Relaxed structures: Pm-3m TaIr3(110) on Cmcm Gd3NbO7(100)

4 cells of TaIr3(110) on 1 of Gd3NbO7(100), with [001] along [001]; the film is strained by −3.3% and −4.1% in the plane and +2.3% along its normal. The learned potential PET-MAD placed the film on the substrate, for up to three pairs of terminations. DFT then relaxed up to 6 Å on each side of the interface, with the rest of the substrate held and the rest of the film rigid, and the same atoms of each slab alone.

The slab of Cmcm Gd3NbO7(100) alone (30 Gd, 10 Nb and 70 O atoms), relaxed in r2SCAN+rVV10:
110
Lattice="7.5122 0 0 0 10.5427 0 0 0 32" pbc="T T F"
O 7.463 9.856 6.633
Gd 6.602 8.081 6.871
Gd 1.891 3.355 6.971
O 3.684 4.6 6.956
O 7.458 4.152 7.118
O 0.633 6.842 7.715
O 1.923 1.734 8.279
O 5.418 8.884 8.4
O 5.644 6.01 8.46
Gd 0.153 0.171 8.591
Nb 0.011 5.308 8.629
Nb 3.892 5.193 8.726
O 5.669 1.207 8.821
O 1.929 4.581 8.803
O 1.945 9.504 8.978
Gd 3.875 10.472 8.976
O 3.493 6.618 9.938
O 4.106 3.902 10.023
O 7.315 3.943 10.088
Gd 1.867 2.825 10.342
O 0.08 6.518 10.3
Gd 5.645 7.71 10.302
Gd 1.73 8.036 10.509
Gd 5.763 2.407 10.583
O 3.476 1.3 10.837
O 7.185 9.268 10.837
O 0.343 1.33 10.872
O 4.107 9.238 10.896
Nb 0 0 12.306
Nb 3.756 0 12.306
O 5.634 0.698 12.306
O 5.634 3.838 12.306
O 1.878 3.906 12.306
Gd 0 5.271 12.306
Gd 3.756 5.271 12.306
O 5.634 6.637 12.306
O 1.878 6.705 12.306
O 1.878 9.845 12.306
O 0.239 1.304 13.765
O 3.517 1.304 13.765
O 3.995 9.238 13.765
O 7.274 9.238 13.765
Gd 5.634 2.444 14.03
Gd 1.878 8.098 14.03
Gd 1.878 2.827 14.296
Gd 5.634 7.716 14.296
O 3.995 3.967 14.561
O 7.274 3.967 14.561
O 0.239 6.576 14.561
O 3.517 6.576 14.561
Gd 0 0 16.021
Gd 3.756 0 16.021
O 1.878 1.433 16.021
O 5.634 1.366 16.021
O 1.878 4.574 16.021
Nb 0 5.271 16.021
Nb 3.756 5.271 16.021
O 5.634 5.969 16.021
O 5.634 9.11 16.021
O 1.878 9.177 16.021
O 3.995 3.967 17.48
O 7.274 3.967 17.48
O 0.239 6.576 17.48
O 3.517 6.576 17.48
Gd 1.878 2.827 17.745
Gd 5.634 7.716 17.745
Gd 5.634 2.444 18.011
Gd 1.878 8.098 18.011
O 0.239 1.304 18.276
O 3.517 1.304 18.276
O 3.995 9.238 18.276
O 7.274 9.238 18.276
Gd 7.51 5.268 19.495
Nb 7.492 0.015 19.715
O 1.764 3.87 19.729
Gd 3.733 5.25 19.732
O 5.653 6.634 19.746
O 1.867 6.673 19.716
O 1.881 9.818 19.736
Nb 3.752 0.014 19.762
O 5.631 0.727 19.769
O 5.748 3.806 19.776
O 0.35 1.261 21.165
O 3.393 1.262 21.211
O 4.108 9.202 21.157
O 7.264 9.224 21.205
Gd 1.989 8.118 21.463
O 3.772 4.051 21.643
Gd 5.451 2.519 21.651
Gd 5.666 7.69 21.738
Gd 1.837 2.834 21.783
O 3.573 6.572 21.986
O 0.368 6.574 22.082
O 7.215 3.772 22.421
Gd 0.127 0.011 23.115
O 5.688 0.938 23.095
O 5.695 5.926 23.295
O 1.911 9.214 23.326
Nb 3.814 5.188 23.369
Nb 0.149 5.301 23.406
O 1.929 4.524 23.613
Gd 3.869 10.344 23.563
O 1.774 1.56 23.689
O 5.643 8.749 23.85
O 4.438 3.495 24.025
O 3.73 6.12 25.032
Gd 2.903 2.511 25.216
O 7.426 5.87 25.184
Gd 5.619 7.117 25.195
O 3.777 0.721 25.537

The strained slab of Pm-3m TaIr3(110) alone (60 Ir and 20 Ta atoms), relaxed in r2SCAN+rVV10:
80
Lattice="7.5122 0 0 0 10.5427 0 0 0 25.6" pbc="T T F"
Ir 0.256 3.072 6.535
Ir 4.013 3.072 6.535
Ir 0.256 8.344 6.535
Ir 4.013 8.344 6.535
Ta 0.256 0.437 6.613
Ta 4.012 0.437 6.613
Ta 0.256 5.708 6.613
Ta 4.012 5.708 6.613
Ir 2.134 1.755 7.784
Ir 5.89 1.755 7.785
Ir 2.134 4.39 7.785
Ir 5.89 4.389 7.785
Ir 2.134 7.026 7.784
Ir 5.89 7.026 7.784
Ir 2.134 9.661 7.785
Ir 5.89 9.661 7.785
Ir 0.256 0.437 9.249
Ir 4.012 0.437 9.249
Ir 0.256 5.708 9.249
Ir 4.012 5.708 9.249
Ta 0.257 3.072 9.31
Ta 4.012 3.072 9.31
Ta 0.257 8.344 9.31
Ta 4.012 8.344 9.31
Ir 2.134 1.748 10.696
Ir 5.89 1.748 10.696
Ir 2.134 4.395 10.695
Ir 5.89 4.395 10.695
Ir 2.134 7.019 10.696
Ir 5.89 7.019 10.696
Ir 2.134 9.667 10.695
Ir 5.89 9.667 10.695
Ta 0.257 0.435 12.111
Ta 4.013 0.435 12.111
Ir 0.256 3.072 12.111
Ir 4.012 3.072 12.111
Ta 0.257 5.706 12.111
Ta 4.013 5.706 12.111
Ir 0.256 8.344 12.111
Ir 4.012 8.344 12.111
Ir 2.134 1.753 13.512
Ir 5.89 1.753 13.512
Ir 2.134 4.389 13.52
Ir 5.89 4.389 13.52
Ir 2.134 7.025 13.512
Ir 5.89 7.025 13.512
Ir 2.134 9.66 13.52
Ir 5.89 9.66 13.52
Ir 0.257 0.437 14.906
Ir 4.013 0.437 14.906
Ta 0.256 3.072 14.931
Ta 4.012 3.072 14.931
Ir 0.257 5.708 14.906
Ir 4.013 5.708 14.906
Ta 0.256 8.344 14.931
Ta 4.012 8.344 14.931
Ir 2.135 1.752 16.3
Ir 5.891 1.752 16.3
Ir 2.134 4.391 16.298
Ir 5.89 4.391 16.298
Ir 2.135 7.024 16.3
Ir 5.891 7.024 16.3
Ir 2.134 9.663 16.298
Ir 5.89 9.663 16.298
Ir 0.258 3.074 17.666
Ir 4.014 3.074 17.666
Ir 0.258 8.345 17.666
Ir 4.014 8.345 17.666
Ta 0.256 0.437 17.777
Ta 4.012 0.437 17.777
Ta 0.256 5.709 17.777
Ta 4.012 5.709 17.777
Ir 2.134 1.751 19.008
Ir 5.89 1.751 19.008
Ir 2.136 4.396 19.009
Ir 5.892 4.396 19.009
Ir 2.134 7.022 19.008
Ir 5.89 7.022 19.008
Ir 2.136 9.668 19.009
Ir 5.892 9.668 19.009

The slab of Cmcm Gd3NbO7(100) alone (30 Gd, 10 Nb and 70 O atoms), relaxed in r2SCAN+rVV10:
110
Lattice="7.5122 0 0 0 10.5427 0 0 0 32" pbc="T T F"
Gd 1.875 3.152 7.001
Gd 5.632 7.391 7.002
O 3.874 3.9 7.206
O 7.394 3.902 7.204
O 0.123 6.66 7.224
O 3.631 6.656 7.221
O 1.874 1.576 8.323
O 5.633 8.964 8.324
Nb 0.005 5.275 8.508
Nb 3.759 5.271 8.507
O 1.88 4.631 8.657
O 5.636 5.907 8.653
O 5.634 1.145 8.848
O 1.879 9.396 8.851
Gd 3.755 0.001 8.979
Gd 0 10.541 8.979
O 3.944 3.967 10.105
O 7.324 3.966 10.103
O 0.185 6.569 10.114
O 3.57 6.57 10.112
Gd 1.878 2.901 10.338
Gd 5.634 7.641 10.339
Gd 5.635 2.582 10.493
Gd 1.879 7.958 10.494
O 0.342 1.282 10.832
O 3.411 1.282 10.833
O 4.099 9.261 10.833
O 7.168 9.26 10.834
Nb 0 0 12.299
Nb 3.756 0 12.299
O 5.634 0.698 12.299
O 5.634 3.838 12.299
O 1.878 3.906 12.299
Gd 0 5.271 12.299
Gd 3.756 5.271 12.299
O 5.634 6.637 12.299
O 1.878 6.705 12.299
O 1.878 9.845 12.299
O 0.239 1.304 13.758
O 3.517 1.304 13.758
O 3.995 9.238 13.758
O 7.274 9.238 13.758
Gd 5.634 2.444 14.023
Gd 1.878 8.098 14.023
Gd 1.878 2.827 14.289
Gd 5.634 7.716 14.289
O 3.995 3.967 14.554
O 7.274 3.967 14.554
O 0.239 6.576 14.554
O 3.517 6.576 14.554
Gd 0 0 16.013
Gd 3.756 0 16.013
O 1.878 1.433 16.013
O 5.634 1.366 16.013
O 1.878 4.574 16.013
Nb 0 5.271 16.013
Nb 3.756 5.271 16.013
O 5.634 5.969 16.013
O 5.634 9.11 16.013
O 1.878 9.177 16.013
O 3.995 3.967 17.473
O 7.274 3.967 17.473
O 0.239 6.576 17.473
O 3.517 6.576 17.473
Gd 1.878 2.827 17.738
Gd 5.634 7.716 17.738
Gd 5.634 2.444 18.003
Gd 1.878 8.098 18.003
O 0.239 1.304 18.268
O 3.517 1.304 18.268
O 3.995 9.238 18.268
O 7.274 9.238 18.268
Nb 7.506 0.001 19.696
O 1.878 3.881 19.741
O 5.634 3.854 19.71
O 1.878 6.689 19.71
O 5.634 6.662 19.741
Nb 3.749 10.542 19.696
O 5.634 0.732 19.755
Gd 0 5.271 19.79
Gd 3.756 5.271 19.791
O 1.878 9.811 19.755
O 0.341 1.275 21.191
O 3.417 1.275 21.192
O 4.097 9.268 21.191
O 7.173 9.268 21.192
Gd 5.634 2.555 21.53
Gd 1.878 7.988 21.53
Gd 1.878 2.897 21.721
Gd 5.635 7.646 21.721
O 3.95 3.983 21.943
O 7.319 3.983 21.944
O 0.194 6.56 21.944
O 3.563 6.56 21.944
Gd 0.002 0.001 23.08
Gd 3.758 10.542 23.08
O 5.635 1.182 23.259
O 1.879 9.361 23.259
O 1.878 4.625 23.424
O 5.634 5.918 23.424
Nb 0 5.271 23.554
Nb 3.756 5.272 23.554
O 1.877 1.561 23.741
O 5.633 8.982 23.741
O 3.901 3.895 24.846
O 7.368 3.896 24.847
O 0.145 6.648 24.847
O 3.612 6.647 24.847
Gd 1.878 3.14 25.101
Gd 5.634 7.403 25.101

The slab of Cmcm Gd3NbO7(100) alone (30 Gd, 10 Nb and 70 O atoms), relaxed in r2SCAN+rVV10:
110
Lattice="7.5122 0 0 0 10.5427 0 0 0 32" pbc="T T F"
Gd 1.883 7.858 6.944
Gd 1.874 3.069 7.048
O 3.886 3.815 7.231
O 7.38 3.822 7.226
O 0.397 6.562 7.287
O 3.361 6.551 7.276
O 1.871 1.453 8.332
Nb 3.816 5.159 8.541
Nb 7.456 5.162 8.544
O 5.632 9.16 8.549
O 1.882 9.184 8.563
O 1.878 4.507 8.692
O 5.635 5.748 8.687
O 5.635 1.259 8.84
Gd 3.902 10.514 8.984
Gd 7.367 10.515 8.983
O 0.206 6.558 10.094
O 3.548 6.56 10.09
O 7.34 3.948 10.153
O 3.928 3.95 10.156
Gd 5.634 7.624 10.16
Gd 1.879 2.866 10.358
Gd 5.634 2.575 10.554
Gd 1.879 7.939 10.578
O 0.304 1.277 10.839
O 3.45 1.277 10.838
O 4.032 9.232 10.851
O 7.236 9.232 10.85
Nb 0 0 12.31
Nb 3.756 0 12.31
O 5.634 0.698 12.31
O 5.634 3.838 12.31
O 1.878 3.906 12.31
Gd 0 5.271 12.31
Gd 3.756 5.271 12.31
O 5.634 6.637 12.31
O 1.878 6.705 12.31
O 1.878 9.845 12.31
O 0.239 1.304 13.769
O 3.517 1.304 13.769
O 3.995 9.238 13.769
O 7.274 9.238 13.769
Gd 5.634 2.444 14.034
Gd 1.878 8.098 14.034
Gd 1.878 2.827 14.3
Gd 5.634 7.716 14.3
O 3.995 3.967 14.565
O 7.274 3.967 14.565
O 0.239 6.576 14.565
O 3.517 6.576 14.565
Gd 0 0 16.024
Gd 3.756 0 16.024
O 1.878 1.433 16.024
O 5.634 1.366 16.024
O 1.878 4.574 16.024
Nb 0 5.271 16.024
Nb 3.756 5.271 16.024
O 5.634 5.969 16.024
O 5.634 9.11 16.024
O 1.878 9.177 16.024
O 3.995 3.967 17.484
O 7.274 3.967 17.484
O 0.239 6.576 17.484
O 3.517 6.576 17.484
Gd 1.878 2.827 17.749
Gd 5.634 7.716 17.749
Gd 5.634 2.444 18.015
Gd 1.878 8.098 18.015
O 0.239 1.304 18.28
O 3.517 1.304 18.28
O 3.995 9.238 18.28
O 7.274 9.238 18.28
Gd 0.03 5.279 19.53
Nb 7.492 0.017 19.728
O 5.589 6.581 19.669
O 1.955 6.685 19.677
Nb 3.723 10.533 19.719
O 5.615 0.726 19.783
O 1.743 3.792 19.812
O 5.774 3.785 19.797
Gd 3.709 5.209 19.816
O 1.884 9.812 19.766
O 4.152 9.196 21.137
O 0.316 1.209 21.213
O 7.245 9.158 21.167
O 3.45 1.201 21.334
Gd 1.898 7.919 21.538
Gd 5.483 2.543 21.574
O 0.233 6.271 21.603
Gd 5.677 7.569 21.64
O 3.79 3.953 21.712
Gd 1.794 2.799 21.974
O 3.59 6.518 21.959
O 7.198 3.717 22.617
Gd 0.063 10.332 23.145
Gd 3.977 10.315 23.104
O 5.752 5.991 23.222
O 2.053 9.436 23.164
Nb 0.309 5.565 23.435
O 5.761 1.174 23.452
O 1.989 4.65 23.53
Nb 3.915 5.144 23.481
O 5.588 8.873 23.762
O 1.059 1.645 23.936
O 0.43 7.331 24.015
O 4.723 3.61 24.112
Gd 6.815 2.81 24.587
O 3.883 6.254 25.011
Gd 5.857 7.126 25.073
O 7.1 5.021 25.158
